Relaxed structures from a DFT study of Ir(acac)(CO)2 adsorbed on Ir(111) precovered with 6.2 CH3 per nm²

They can include metastable forms and reference structures, such as a clean host or a free molecule. Learned potentials proposed many of the starting structures, and made any amorphous part.

A slab (C17H37Ir151O4), relaxed in rev-vdW-DF2 with the first 100 atoms held:
209
Lattice="13.643 0 0 -6.8215 11.8152 0 0 0 30" pbc="T T F"
Ir 1.364 0.788 6
Ir 4.093 0.788 6
Ir 6.821 0.788 6
Ir 9.55 0.788 6
Ir 12.279 0.788 6
Ir 0 3.151 6
Ir 2.729 3.151 6
Ir 5.457 3.151 6
Ir 8.186 3.151 6
Ir 10.914 3.151 6
Ir -1.364 5.514 6
Ir 1.364 5.514 6
Ir 4.093 5.514 6
Ir 6.822 5.514 6
Ir 9.55 5.514 6
Ir -2.729 7.877 6
Ir 0 7.877 6
Ir 2.729 7.877 6
Ir 5.457 7.877 6
Ir 8.186 7.877 6
Ir -4.093 10.24 6
Ir -1.364 10.24 6
Ir 1.364 10.24 6
Ir 4.093 10.24 6
Ir 6.822 10.24 6
Ir 0 0 8.228
Ir 2.729 0 8.228
Ir 5.457 0 8.228
Ir 8.186 0 8.228
Ir 10.914 0 8.228
Ir -1.364 2.363 8.228
Ir 1.364 2.363 8.228
Ir 4.093 2.363 8.228
Ir 6.822 2.363 8.228
Ir 9.55 2.363 8.228
Ir -2.729 4.726 8.228
Ir 0 4.726 8.228
Ir 2.729 4.726 8.228
Ir 5.457 4.726 8.228
Ir 8.186 4.726 8.228
Ir -4.093 7.089 8.228
Ir -1.364 7.089 8.228
Ir 1.364 7.089 8.228
Ir 4.093 7.089 8.228
Ir 6.821 7.089 8.228
Ir -5.457 9.452 8.228
Ir -2.729 9.452 8.228
Ir 0 9.452 8.228
Ir 2.729 9.452 8.228
Ir 5.457 9.452 8.228
Ir 0 1.575 10.456
Ir 2.729 1.575 10.456
Ir 5.457 1.575 10.456
Ir 8.186 1.575 10.456
Ir 10.914 1.575 10.456
Ir -1.364 3.938 10.456
Ir 1.364 3.938 10.456
Ir 4.093 3.938 10.456
Ir 6.822 3.938 10.456
Ir 9.55 3.938 10.456
Ir -2.729 6.301 10.456
Ir 0 6.301 10.456
Ir 2.729 6.301 10.456
Ir 5.457 6.301 10.456
Ir 8.186 6.301 10.456
Ir -4.093 8.665 10.456
Ir -1.364 8.665 10.456
Ir 1.364 8.665 10.456
Ir 4.093 8.665 10.456
Ir 6.821 8.665 10.456
Ir -5.457 11.027 10.456
Ir -2.729 11.027 10.456
Ir 0 11.027 10.456
Ir 2.729 11.027 10.456
Ir 5.457 11.027 10.456
Ir 1.364 0.788 12.684
Ir 4.093 0.788 12.684
Ir 6.821 0.788 12.684
Ir 9.55 0.788 12.684
Ir 12.279 0.788 12.684
Ir 0 3.151 12.684
Ir 2.729 3.151 12.684
Ir 5.457 3.151 12.684
Ir 8.186 3.151 12.684
Ir 10.914 3.151 12.684
Ir -1.364 5.514 12.684
Ir 1.364 5.514 12.684
Ir 4.093 5.514 12.684
Ir 6.822 5.514 12.684
Ir 9.55 5.514 12.684
Ir -2.729 7.877 12.684
Ir 0 7.877 12.684
Ir 2.729 7.877 12.684
Ir 5.457 7.877 12.684
Ir 8.186 7.877 12.684
Ir -4.093 10.24 12.684
Ir -1.364 10.24 12.684
Ir 1.364 10.24 12.684
Ir 4.093 10.24 12.684
Ir 6.822 10.24 12.684
Ir 10.908 0.002 14.906
Ir 1.373 2.345 14.891
Ir 4.09 2.343 14.892
Ir 6.836 2.364 14.926
Ir 9.56 2.362 14.903
Ir -2.722 4.727 14.927
Ir -0.011 4.717 14.89
Ir 2.731 4.738 14.892
Ir 5.474 4.719 14.887
Ir 8.19 4.729 14.931
Ir -1.372 7.08 14.889
Ir 1.383 7.098 14.927
Ir 4.072 7.099 14.929
Ir 6.832 7.078 14.887
Ir 9.549 7.066 14.932
Ir 0.021 9.445 14.896
Ir 5.436 9.443 14.902
Ir -5.455 9.46 14.892
Ir -2.731 9.458 14.891
Ir -6.814 11.809 14.902
Ir -4.092 11.811 14.947
Ir -1.373 11.803 14.903
Ir 1.384 11.812 14.904
Ir 12.258 2.361 14.952
Ir 2.729 9.471 14.995
Ir 5.465 1.547 17.043
Ir 0.039 1.56 17.045
Ir 1.373 3.916 17.023
Ir 4.109 3.927 17.023
Ir 0.002 6.293 17.03
Ir 5.455 6.268 17.027
Ir -4.098 8.671 17.039
Ir -1.37 8.655 17.023
Ir 6.836 8.664 17.022
Ir -0.007 11.026 17.046
Ir 5.471 11.003 17.046
Ir 8.177 1.583 17.073
Ir 9.56 3.956 17.073
Ir 2.746 1.603 17.202
Ir 6.808 3.907 17.19
Ir -1.321 3.961 17.201
Ir 2.72 6.235 17.198
Ir -2.714 6.324 17.198
Ir 8.162 6.31 17.204
Ir 1.307 8.644 17.203
Ir 4.147 8.62 17.183
Ir -5.482 11.007 17.204
Ir -2.708 10.992 17.193
Ir 10.982 1.605 17.296
Ir 2.704 10.967 17.398
C 11.347 1.284 19.178
C 4.645 8.249 19.219
C 2.836 1.954 19.297
C 6.504 3.696 19.276
C -0.952 4.018 19.295
C 2.631 5.756 19.268
C 7.959 6.495 19.303
C -2.6 6.638 19.292
C 0.861 8.641 19.283
C -2.398 10.724 19.276
C -5.793 10.835 19.298
C 2.874 10.924 19.331
Ir 9.322 1.112 19.358
H 5.148 7.279 19.366
H 6.165 2.68 19.527
H 3.373 2.884 19.535
H 1.999 4.878 19.476
H 0.185 7.815 19.544
H -2.053 9.707 19.519
H 6.779 10.792 19.545
H -0.28 3.201 19.587
H 5.754 4.416 19.635
H -0.496 4.973 19.583
H 3.642 5.545 19.647
H 6.923 6.333 19.623
H -1.562 6.797 19.609
H -3.193 7.514 19.586
H 8.279 7.493 19.637
H 5.299 9.038 19.614
H 0.399 9.589 19.596
H -1.632 11.435 19.613
H 1.815 2.03 19.701
H -5.31 9.92 19.669
H 3.363 1.116 19.768
H -1.914 3.896 19.811
H 7.464 3.889 19.765
H -2.992 5.742 19.789
H 8.597 5.73 19.761
H 2.209 6.616 19.8
H 3.709 8.232 19.784
H 1.803 8.52 19.826
H -3.346 10.903 19.796
H -5.367 11.717 19.79
O 12.133 1.147 20.058
O 3.089 10.36 20.354
O 7.663 0.576 20.456
O 9.525 2.767 20.554
C 7.294 1.096 21.575
H 5.181 0.827 21.711
C 8.928 2.972 21.682
H 9.098 5.092 21.879
H -0.697 11.176 22.042
C 6.093 0.447 22.202
C 7.896 2.194 22.208
C 9.42 4.185 22.417
H 10.519 4.189 22.43
H 7.49 2.493 23.173
H 6.026 0.672 23.273
H 9.032 4.228 23.441

A slab (C17H37Ir151O4), relaxed in rev-vdW-DF2 with the first 100 atoms held:
209
Lattice="13.643 0 0 -6.8215 11.8152 0 0 0 30" pbc="T T F"
Ir 1.364 0.788 6
Ir 4.093 0.788 6
Ir 6.821 0.788 6
Ir 9.55 0.788 6
Ir 12.279 0.788 6
Ir 0 3.151 6
Ir 2.729 3.151 6
Ir 5.457 3.151 6
Ir 8.186 3.151 6
Ir 10.914 3.151 6
Ir -1.364 5.514 6
Ir 1.364 5.514 6
Ir 4.093 5.514 6
Ir 6.822 5.514 6
Ir 9.55 5.514 6
Ir -2.729 7.877 6
Ir 0 7.877 6
Ir 2.729 7.877 6
Ir 5.457 7.877 6
Ir 8.186 7.877 6
Ir -4.093 10.24 6
Ir -1.364 10.24 6
Ir 1.364 10.24 6
Ir 4.093 10.24 6
Ir 6.822 10.24 6
Ir 0 0 8.228
Ir 2.729 0 8.228
Ir 5.457 0 8.228
Ir 8.186 0 8.228
Ir 10.914 0 8.228
Ir -1.364 2.363 8.228
Ir 1.364 2.363 8.228
Ir 4.093 2.363 8.228
Ir 6.822 2.363 8.228
Ir 9.55 2.363 8.228
Ir -2.729 4.726 8.228
Ir 0 4.726 8.228
Ir 2.729 4.726 8.228
Ir 5.457 4.726 8.228
Ir 8.186 4.726 8.228
Ir -4.093 7.089 8.228
Ir -1.364 7.089 8.228
Ir 1.364 7.089 8.228
Ir 4.093 7.089 8.228
Ir 6.821 7.089 8.228
Ir -5.457 9.452 8.228
Ir -2.729 9.452 8.228
Ir 0 9.452 8.228
Ir 2.729 9.452 8.228
Ir 5.457 9.452 8.228
Ir 0 1.575 10.456
Ir 2.729 1.575 10.456
Ir 5.457 1.575 10.456
Ir 8.186 1.575 10.456
Ir 10.914 1.575 10.456
Ir -1.364 3.938 10.456
Ir 1.364 3.938 10.456
Ir 4.093 3.938 10.456
Ir 6.822 3.938 10.456
Ir 9.55 3.938 10.456
Ir -2.729 6.301 10.456
Ir 0 6.301 10.456
Ir 2.729 6.301 10.456
Ir 5.457 6.301 10.456
Ir 8.186 6.301 10.456
Ir -4.093 8.665 10.456
Ir -1.364 8.665 10.456
Ir 1.364 8.665 10.456
Ir 4.093 8.665 10.456
Ir 6.821 8.665 10.456
Ir -5.457 11.027 10.456
Ir -2.729 11.027 10.456
Ir 0 11.027 10.456
Ir 2.729 11.027 10.456
Ir 5.457 11.027 10.456
Ir 1.364 0.788 12.684
Ir 4.093 0.788 12.684
Ir 6.821 0.788 12.684
Ir 9.55 0.788 12.684
Ir 12.279 0.788 12.684
Ir 0 3.151 12.684
Ir 2.729 3.151 12.684
Ir 5.457 3.151 12.684
Ir 8.186 3.151 12.684
Ir 10.914 3.151 12.684
Ir -1.364 5.514 12.684
Ir 1.364 5.514 12.684
Ir 4.093 5.514 12.684
Ir 6.822 5.514 12.684
Ir 9.55 5.514 12.684
Ir -2.729 7.877 12.684
Ir 0 7.877 12.684
Ir 2.729 7.877 12.684
Ir 5.457 7.877 12.684
Ir 8.186 7.877 12.684
Ir -4.093 10.24 12.684
Ir -1.364 10.24 12.684
Ir 1.364 10.24 12.684
Ir 4.093 10.24 12.684
Ir 6.822 10.24 12.684
Ir 8.194 0.001 14.897
Ir 10.905 0.003 14.901
Ir 1.375 2.346 14.888
Ir 4.09 2.348 14.893
Ir 6.835 2.368 14.923
Ir 9.56 2.361 14.901
Ir -2.72 4.726 14.936
Ir -0.016 4.716 14.894
Ir 2.733 4.738 14.886
Ir 5.473 4.72 14.886
Ir 8.19 4.731 14.929
Ir -1.379 7.094 14.925
Ir 1.375 7.085 14.893
Ir 4.079 7.096 14.922
Ir 6.836 7.079 14.889
Ir 9.557 7.071 14.94
Ir -2.713 9.45 14.924
Ir -0.002 9.439 14.903
Ir 5.45 9.443 14.897
Ir -5.437 9.459 14.905
Ir 2.747 9.477 14.947
Ir -6.808 11.809 14.901
Ir -1.377 11.803 14.899
Ir 12.253 2.357 14.958
Ir -4.091 11.809 14.952
Ir 0.034 1.554 17.04
Ir 5.464 1.561 17.039
Ir 1.376 3.94 17.02
Ir 4.1 3.946 17.027
Ir 0.017 6.289 17.036
Ir 5.447 6.281 17.03
Ir 1.381 8.634 17.043
Ir 6.84 8.659 17.023
Ir -0.012 11.029 17.04
Ir 5.48 11.009 17.036
Ir 8.165 1.589 17.076
Ir 9.555 3.939 17.072
Ir -4.074 8.668 17.06
Ir 2.729 1.62 17.196
Ir -1.316 3.936 17.202
Ir 6.802 3.918 17.183
Ir -2.727 6.291 17.195
Ir 2.719 6.271 17.213
Ir 8.152 6.314 17.198
Ir -1.312 8.653 17.2
Ir 4.146 8.653 17.194
Ir -5.477 10.999 17.209
Ir -2.708 11.027 17.192
Ir 10.969 1.577 17.319
Ir 2.678 10.969 17.321
C 11.299 1.112 19.184
C 2.393 10.792 19.24
C 2.603 2.089 19.27
C 6.493 3.7 19.269
C -0.902 3.844 19.286
C 2.603 6.119 19.324
C -2.799 6.234 19.303
C 7.81 6.55 19.279
C -0.799 8.561 19.264
C 4.629 8.695 19.267
C -5.769 10.777 19.301
C -2.452 11.115 19.291
Ir 9.279 1.026 19.369
H 6.136 2.687 19.509
H -0.282 2.973 19.535
H 2.032 3.01 19.468
H 6.746 6.447 19.532
H -0.211 7.661 19.501
H 5.457 8.015 19.509
H 7.326 9.854 19.54
H -1.389 11.221 19.547
H 5.755 4.43 19.63
H -0.379 4.754 19.611
H 2.008 5.247 19.63
H 10.331 5.318 19.622
H 8.161 7.534 19.621
H -0.218 9.438 19.574
H 4.909 9.708 19.592
H 3.823 0.157 19.687
H 3.616 2.235 19.673
H 3.619 6.017 19.731
H -1.783 6.234 19.704
H 2.134 7.028 19.729
H -3.341 7.112 19.674
H -2.837 10.189 19.734
H -6.352 11.626 19.681
H 2.096 1.26 19.782
H -1.863 3.756 19.809
H 7.457 3.865 19.763
H 8.366 5.758 19.793
H 3.731 8.381 19.807
H -1.742 8.525 19.822
H -4.789 10.738 19.787
O 12.072 0.923 20.068
O 2.163 10.058 20.144
O 7.59 0.653 20.491
O 9.568 2.705 20.519
C 7.257 1.218 21.598
H 5.135 0.998 21.656
C 9.014 2.971 21.657
H 9.369 5.074 21.814
C 6.014 0.659 22.228
C 7.937 2.278 22.212
H -0.792 11.377 22.174
H 10.706 4.061 22.378
C 9.611 4.152 22.367
H 7.565 2.621 23.176
H 5.902 0.987 23.268
H 9.231 4.244 23.391

A slab (C17H37Ir151O4), relaxed in rev-vdW-DF2 with the first 100 atoms held:
209
Lattice="13.643 0 0 -6.8215 11.8152 0 0 0 30" pbc="T T F"
Ir 1.364 0.788 6
Ir 4.093 0.788 6
Ir 6.821 0.788 6
Ir 9.55 0.788 6
Ir 12.279 0.788 6
Ir 0 3.151 6
Ir 2.729 3.151 6
Ir 5.457 3.151 6
Ir 8.186 3.151 6
Ir 10.914 3.151 6
Ir -1.364 5.514 6
Ir 1.364 5.514 6
Ir 4.093 5.514 6
Ir 6.822 5.514 6
Ir 9.55 5.514 6
Ir -2.729 7.877 6
Ir 0 7.877 6
Ir 2.729 7.877 6
Ir 5.457 7.877 6
Ir 8.186 7.877 6
Ir -4.093 10.24 6
Ir -1.364 10.24 6
Ir 1.364 10.24 6
Ir 4.093 10.24 6
Ir 6.822 10.24 6
Ir 0 0 8.228
Ir 2.729 0 8.228
Ir 5.457 0 8.228
Ir 8.186 0 8.228
Ir 10.914 0 8.228
Ir -1.364 2.363 8.228
Ir 1.364 2.363 8.228
Ir 4.093 2.363 8.228
Ir 6.822 2.363 8.228
Ir 9.55 2.363 8.228
Ir -2.729 4.726 8.228
Ir 0 4.726 8.228
Ir 2.729 4.726 8.228
Ir 5.457 4.726 8.228
Ir 8.186 4.726 8.228
Ir -4.093 7.089 8.228
Ir -1.364 7.089 8.228
Ir 1.364 7.089 8.228
Ir 4.093 7.089 8.228
Ir 6.821 7.089 8.228
Ir -5.457 9.452 8.228
Ir -2.729 9.452 8.228
Ir 0 9.452 8.228
Ir 2.729 9.452 8.228
Ir 5.457 9.452 8.228
Ir 0 1.575 10.456
Ir 2.729 1.575 10.456
Ir 5.457 1.575 10.456
Ir 8.186 1.575 10.456
Ir 10.914 1.575 10.456
Ir -1.364 3.938 10.456
Ir 1.364 3.938 10.456
Ir 4.093 3.938 10.456
Ir 6.822 3.938 10.456
Ir 9.55 3.938 10.456
Ir -2.729 6.301 10.456
Ir 0 6.301 10.456
Ir 2.729 6.301 10.456
Ir 5.457 6.301 10.456
Ir 8.186 6.301 10.456
Ir -4.093 8.665 10.456
Ir -1.364 8.665 10.456
Ir 1.364 8.665 10.456
Ir 4.093 8.665 10.456
Ir 6.821 8.665 10.456
Ir -5.457 11.027 10.456
Ir -2.729 11.027 10.456
Ir 0 11.027 10.456
Ir 2.729 11.027 10.456
Ir 5.457 11.027 10.456
Ir 1.364 0.788 12.684
Ir 4.093 0.788 12.684
Ir 6.821 0.788 12.684
Ir 9.55 0.788 12.684
Ir 12.279 0.788 12.684
Ir 0 3.151 12.684
Ir 2.729 3.151 12.684
Ir 5.457 3.151 12.684
Ir 8.186 3.151 12.684
Ir 10.914 3.151 12.684
Ir -1.364 5.514 12.684
Ir 1.364 5.514 12.684
Ir 4.093 5.514 12.684
Ir 6.822 5.514 12.684
Ir 9.55 5.514 12.684
Ir -2.729 7.877 12.684
Ir 0 7.877 12.684
Ir 2.729 7.877 12.684
Ir 5.457 7.877 12.684
Ir 8.186 7.877 12.684
Ir -4.093 10.24 12.684
Ir -1.364 10.24 12.684
Ir 1.364 10.24 12.684
Ir 4.093 10.24 12.684
Ir 6.822 10.24 12.684
Ir 8.196 -0.001 14.9
Ir 1.374 2.344 14.884
Ir 4.095 2.347 14.891
Ir 9.563 2.349 14.892
Ir 6.832 2.364 14.917
Ir -2.712 4.725 14.929
Ir -0.017 4.716 14.892
Ir 2.732 4.738 14.887
Ir 5.467 4.721 14.899
Ir 8.191 4.714 14.895
Ir -4.079 7.088 14.9
Ir -1.378 7.094 14.917
Ir 1.375 7.086 14.893
Ir 4.078 7.098 14.925
Ir 6.825 7.102 14.889
Ir 0 9.441 14.902
Ir 5.464 9.436 14.927
Ir -5.454 9.463 14.932
Ir -2.716 9.456 14.919
Ir -6.812 11.802 14.91
Ir -1.375 11.801 14.901
Ir 4.09 11.808 14.914
Ir 12.253 2.354 14.958
Ir 2.75 9.481 14.958
Ir -4.09 11.812 14.955
Ir 0.036 1.571 17.046
Ir 5.485 1.568 17.044
Ir 1.36 3.929 17.014
Ir 4.124 3.948 17.034
Ir 0.006 6.29 17.031
Ir 5.464 6.287 17.036
Ir 8.183 6.268 17.025
Ir 1.37 8.635 17.045
Ir -4.055 8.669 17.043
Ir -0.018 11.021 17.046
Ir 8.162 1.595 17.071
Ir 9.556 3.927 17.053
Ir 5.477 11 17.056
Ir 2.762 1.639 17.186
Ir -1.325 3.948 17.205
Ir 6.828 3.944 17.201
Ir -2.759 6.293 17.197
Ir 2.704 6.262 17.196
Ir -1.325 8.642 17.206
Ir 4.125 8.638 17.188
Ir 6.873 8.625 17.181
Ir -5.473 11.049 17.202
Ir -2.711 11.019 17.193
Ir 10.979 1.572 17.326
Ir 2.672 10.978 17.34
C 11.28 1.171 19.21
C 3.091 2.322 19.186
C 7.361 8.229 19.217
H 3.409 3.381 19.281
C -0.96 3.96 19.299
C 6.68 4.085 19.308
C 2.477 5.977 19.289
C -3.128 6.199 19.283
C -0.881 8.451 19.278
C 4.281 8.512 19.294
C 2.327 10.849 19.255
C -2.63 10.972 19.305
C -5.804 11.243 19.286
Ir 9.253 1.077 19.366
H 8.413 8.468 19.442
H 1.902 5.07 19.526
H 9.978 5.273 19.533
H 7.181 7.178 19.495
H -0.315 7.532 19.496
H 6.806 10.981 19.547
H 1.192 0.456 19.62
H 3.884 1.72 19.646
H -0.279 3.145 19.581
H 5.882 4.782 19.605
H -0.515 4.916 19.607
H -3.726 7.058 19.618
H 4.892 7.648 19.58
H -0.292 9.309 19.627
H -1.596 11.142 19.636
H 2.148 2.227 19.748
H 6.452 3.088 19.709
H 7.636 4.44 19.716
H 3.475 5.894 19.744
H 1.951 6.842 19.717
H 3.277 8.402 19.704
H 4.734 9.431 19.691
H -2.972 9.997 19.669
H -3.287 11.743 19.709
H -1.922 3.815 19.808
H -2.163 6.204 19.8
H -1.836 8.408 19.813
H 6.722 8.88 19.823
H -5.117 10.561 19.799
O 12.041 1.023 20.11
O 2.037 10.144 20.166
O 7.524 0.74 20.448
O 9.528 2.754 20.52
H 5.072 1.027 21.597
C 7.191 1.287 21.564
C 8.949 3.035 21.64
H 9.254 5.145 21.777
C 5.949 0.717 22.186
C 7.868 2.342 22.189
H -0.834 11.434 22.152
C 9.518 4.236 22.34
H 10.615 4.173 22.351
H 7.486 2.687 23.148
H 5.818 1.06 23.219
H 9.135 4.329 23.363

A slab (C17H37Ir151O4), relaxed in rev-vdW-DF2 with the first 100 atoms held:
209
Lattice="13.643 0 0 -6.8215 11.8152 0 0 0 30" pbc="T T F"
Ir 1.364 0.788 6
Ir 4.093 0.788 6
Ir 6.821 0.788 6
Ir 9.55 0.788 6
Ir 12.279 0.788 6
Ir 0 3.151 6
Ir 2.729 3.151 6
Ir 5.457 3.151 6
Ir 8.186 3.151 6
Ir 10.914 3.151 6
Ir -1.364 5.514 6
Ir 1.364 5.514 6
Ir 4.093 5.514 6
Ir 6.822 5.514 6
Ir 9.55 5.514 6
Ir -2.729 7.877 6
Ir 0 7.877 6
Ir 2.729 7.877 6
Ir 5.457 7.877 6
Ir 8.186 7.877 6
Ir -4.093 10.24 6
Ir -1.364 10.24 6
Ir 1.364 10.24 6
Ir 4.093 10.24 6
Ir 6.822 10.24 6
Ir 0 0 8.228
Ir 2.729 0 8.228
Ir 5.457 0 8.228
Ir 8.186 0 8.228
Ir 10.914 0 8.228
Ir -1.364 2.363 8.228
Ir 1.364 2.363 8.228
Ir 4.093 2.363 8.228
Ir 6.822 2.363 8.228
Ir 9.55 2.363 8.228
Ir -2.729 4.726 8.228
Ir 0 4.726 8.228
Ir 2.729 4.726 8.228
Ir 5.457 4.726 8.228
Ir 8.186 4.726 8.228
Ir -4.093 7.089 8.228
Ir -1.364 7.089 8.228
Ir 1.364 7.089 8.228
Ir 4.093 7.089 8.228
Ir 6.821 7.089 8.228
Ir -5.457 9.452 8.228
Ir -2.729 9.452 8.228
Ir 0 9.452 8.228
Ir 2.729 9.452 8.228
Ir 5.457 9.452 8.228
Ir 0 1.575 10.456
Ir 2.729 1.575 10.456
Ir 5.457 1.575 10.456
Ir 8.186 1.575 10.456
Ir 10.914 1.575 10.456
Ir -1.364 3.938 10.456
Ir 1.364 3.938 10.456
Ir 4.093 3.938 10.456
Ir 6.822 3.938 10.456
Ir 9.55 3.938 10.456
Ir -2.729 6.301 10.456
Ir 0 6.301 10.456
Ir 2.729 6.301 10.456
Ir 5.457 6.301 10.456
Ir 8.186 6.301 10.456
Ir -4.093 8.665 10.456
Ir -1.364 8.665 10.456
Ir 1.364 8.665 10.456
Ir 4.093 8.665 10.456
Ir 6.821 8.665 10.456
Ir -5.457 11.027 10.456
Ir -2.729 11.027 10.456
Ir 0 11.027 10.456
Ir 2.729 11.027 10.456
Ir 5.457 11.027 10.456
Ir 1.364 0.788 12.684
Ir 4.093 0.788 12.684
Ir 6.821 0.788 12.684
Ir 9.55 0.788 12.684
Ir 12.279 0.788 12.684
Ir 0 3.151 12.684
Ir 2.729 3.151 12.684
Ir 5.457 3.151 12.684
Ir 8.186 3.151 12.684
Ir 10.914 3.151 12.684
Ir -1.364 5.514 12.684
Ir 1.364 5.514 12.684
Ir 4.093 5.514 12.684
Ir 6.822 5.514 12.684
Ir 9.55 5.514 12.684
Ir -2.729 7.877 12.684
Ir 0 7.877 12.684
Ir 2.729 7.877 12.684
Ir 5.457 7.877 12.684
Ir 8.186 7.877 12.684
Ir -4.093 10.24 12.684
Ir -1.364 10.24 12.684
Ir 1.364 10.24 12.684
Ir 4.093 10.24 12.684
Ir 6.822 10.24 12.684
Ir 2.735 0.002 14.93
Ir 8.182 0.013 14.907
Ir -1.368 2.375 14.906
Ir 1.372 2.353 14.905
Ir 4.085 2.354 14.904
Ir 6.828 2.366 14.931
Ir 9.536 2.358 14.904
Ir -2.723 4.731 14.931
Ir -0.014 4.721 14.903
Ir 2.725 4.738 14.906
Ir 5.465 4.716 14.906
Ir 8.178 4.717 14.904
Ir -4.085 7.08 14.906
Ir -1.373 7.08 14.904
Ir 1.37 7.094 14.931
Ir 4.079 7.085 14.903
Ir 6.818 7.102 14.907
Ir 0.007 9.443 14.906
Ir 2.72 9.443 14.904
Ir 8.171 9.447 14.904
Ir -2.732 9.465 14.906
Ir 5.463 9.456 14.932
Ir -1.378 11.811 14.904
Ir 4.1 11.805 14.906
Ir 6.813 11.805 14.904
Ir -0.006 1.563 17.049
Ir 10.903 1.58 17.049
Ir 1.353 3.944 17.049
Ir 5.445 6.307 17.05
Ir 8.183 6.29 17.049
Ir -4.104 8.671 17.049
Ir -1.369 8.653 17.049
Ir -0.011 11.034 17.05
Ir 2.724 11.016 17.05
Ir 5.446 1.57 17.065
Ir 4.089 3.927 17.05
Ir 9.539 3.933 17.064
Ir -0.012 6.296 17.063
Ir 4.081 8.658 17.065
Ir -5.469 11.021 17.064
Ir 2.717 1.589 17.203
Ir 8.191 1.559 17.216
Ir -1.36 3.922 17.21
Ir 6.812 3.954 17.207
Ir -2.74 6.318 17.217
Ir 2.733 6.285 17.21
Ir 6.826 8.646 17.216
Ir 1.353 8.681 17.213
Ir -2.723 11.012 17.217
Ir 5.446 11.042 17.215
C 8.312 1.35 19.324
C 2.576 1.799 19.305
C -1.243 3.706 19.314
C 6.681 4.169 19.311
C 2.83 6.057 19.314
C -2.862 6.522 19.325
C 6.942 8.419 19.323
C 1.21 8.88 19.319
C -2.605 10.807 19.326
C 5.313 11.239 19.323
H 8.864 0.44 19.6
H 11.659 0.375 19.603
H 2.023 2.711 19.578
H -0.71 2.783 19.587
H 3.323 5.114 19.598
H 6.143 5.089 19.581
H -3.37 7.457 19.605
H 7.448 7.482 19.598
H 0.739 9.834 19.601
H -2.047 9.9 19.604
H 2.058 0.924 19.723
H 7.295 1.289 19.738
H 3.588 1.866 19.728
H 8.83 2.224 19.743
H 6.139 3.305 19.719
H 11.382 3.668 19.73
H 7.694 4.211 19.736
H -0.7 4.564 19.735
H 10.216 5.672 19.736
H 1.806 6.051 19.714
H -1.845 6.529 19.743
H 3.394 6.895 19.75
H 0.599 8.052 19.706
H 5.923 8.406 19.736
H 7.505 9.264 19.745
H 4.716 10.408 19.727
H -3.624 10.737 19.733
H 6.327 11.204 19.745
H -2.096 11.684 19.75
H 2.219 8.835 19.754
H 0.241 1.112 21.476
H 0.741 7.39 21.966
O 5.659 1.724 22.174
C 4.91 2.6 22.29
C 0.017 1.67 22.398
H -1.049 1.921 22.415
Ir 3.69 3.97 22.448
C 5.066 5.194 22.415
O 5.913 5.982 22.383
O 2.156 2.634 22.465
C 0.892 2.888 22.464
H -0.763 4.232 22.498
C 0.324 4.167 22.513
H -0.764 6.568 22.503
C 1.04 5.367 22.593
O 2.325 5.47 22.605
C 0.312 6.678 22.685
H 0.252 1.002 23.241
H 0.461 7.106 23.689
